Relaxed surfaces of WRu5 (P-62m)

Miller indices refer to the conventional cell with roughly a = 4.8 Å, c = 4.3 Å. A slab's termination, or an adsorbate's site, needn't be the most stable one. Unless it was free, the lattice is the bulk crystal's, which may come from another functional.

A (11-21) slab (20 Ru and 4 W atoms), relaxed in r2SCAN with the first 12 atoms held:
24
Lattice="6.3899 0 0 1.1383 6.2877 0 0 0 21.3242" pbc="T T F"
Ru 6.685 5.584 6.224
Ru 3.75 1.433 6.274
Ru 2.078 3.435 6.274
Ru 6.33 1.753 6.521
Ru 2.853 5.917 6.521
W 4.692 3.918 6.595
Ru 2.038 1.702 8.192
Ru 6.677 3.768 8.227
Ru 4.897 5.899 8.227
W 0 0 8.561
Ru 4.639 2.096 8.561
Ru 2.889 4.192 8.561
Ru 4.927 4.115 10.339
Ru 6.642 2.02 10.359
Ru 3.171 6.176 10.359
Ru 4.635 0.294 10.658
W 2.865 2.393 10.676
Ru 1.115 4.509 10.658
Ru 0.311 0.26 12.313
Ru 4.933 2.296 12.324
Ru 3.138 4.445 12.324
W 5.796 4.841 12.583
Ru 2.899 0.62 12.667
Ru 1.126 2.742 12.667

A (11-21) slab (20 Ru and 4 W atoms), relaxed in r2SCAN with the first 12 atoms held:
24
Lattice="6.3899 0 0 1.1383 6.2877 0 0 0 21.3242" pbc="T T F"
Ru 2.897 0.625 6.198
Ru 1.131 2.739 6.198
W 5.797 4.841 6.289
Ru 0.315 0.263 6.545
Ru 4.942 2.306 6.534
Ru 3.15 4.452 6.534
Ru 4.639 0.317 8.192
W 2.889 2.413 8.192
Ru 1.138 4.509 8.192
Ru 6.647 2.024 8.525
Ru 3.176 6.18 8.525
Ru 4.927 4.115 8.561
Ru 4.627 2.106 10.335
Ru 2.897 4.178 10.335
W 0.009 0.007 10.35
Ru 2.064 1.724 10.636
Ru 6.702 3.779 10.623
Ru 4.912 5.921 10.623
Ru 6.335 1.763 12.337
W 4.706 3.93 12.256
Ru 2.863 5.92 12.337
Ru 3.741 1.441 12.597
Ru 2.085 3.424 12.597
Ru 6.687 5.585 12.647

A (11-21) slab with CO added as an adsorbate (1 C, 1 O, 20 Ru and 4 W atoms), relaxed in r2SCAN with the first 12 atoms held:
26
Lattice="6.3899 0 0 1.1383 6.2877 0 0 0 21.3242" pbc="T T F"
Ru 6.685 5.584 6.224
Ru 3.75 1.433 6.274
Ru 2.078 3.435 6.274
Ru 6.33 1.753 6.521
Ru 2.853 5.917 6.521
W 4.692 3.918 6.595
Ru 2.038 1.702 8.192
Ru 6.677 3.768 8.227
Ru 4.897 5.899 8.227
W 0 0 8.561
Ru 4.639 2.096 8.561
Ru 2.889 4.192 8.561
Ru 4.926 4.103 10.288
Ru 6.611 2.01 10.352
Ru 3.167 6.183 10.374
Ru 1.105 4.502 10.649
Ru 4.62 0.274 10.667
W 2.855 2.405 10.666
Ru 0.293 0.283 12.332
Ru 4.93 2.333 12.315
Ru 3.177 4.469 12.374
Ru 2.914 0.7 12.668
Ru 1.173 2.701 12.696
W 5.68 4.85 12.654
C 1.492 4.503 13.482
O 7.13 5.274 14.203

A (11-21) slab with CO added as an adsorbate (1 C, 1 O, 20 Ru and 4 W atoms), relaxed in r2SCAN with the first 12 atoms held:
26
Lattice="6.3899 0 0 1.1383 6.2877 0 0 0 21.3242" pbc="T T F"
Ru 6.685 5.584 6.224
Ru 3.75 1.433 6.274
Ru 2.078 3.435 6.274
Ru 6.33 1.753 6.521
Ru 2.853 5.917 6.521
W 4.692 3.918 6.595
Ru 2.038 1.702 8.192
Ru 6.677 3.768 8.227
Ru 4.897 5.899 8.227
W 0 0 8.561
Ru 4.639 2.096 8.561
Ru 2.889 4.192 8.561
Ru 6.653 2.033 10.341
Ru 4.921 4.11 10.329
Ru 3.186 6.185 10.341
Ru 4.647 0.302 10.674
W 2.867 2.395 10.67
Ru 1.125 4.519 10.674
Ru 4.934 2.323 12.321
Ru 3.165 4.441 12.32
Ru 0.311 0.26 12.429
W 5.748 4.801 12.568
Ru 2.913 0.629 12.652
Ru 1.138 2.754 12.653
C 7.486 6.257 14.233
O 7.292 6.098 15.366
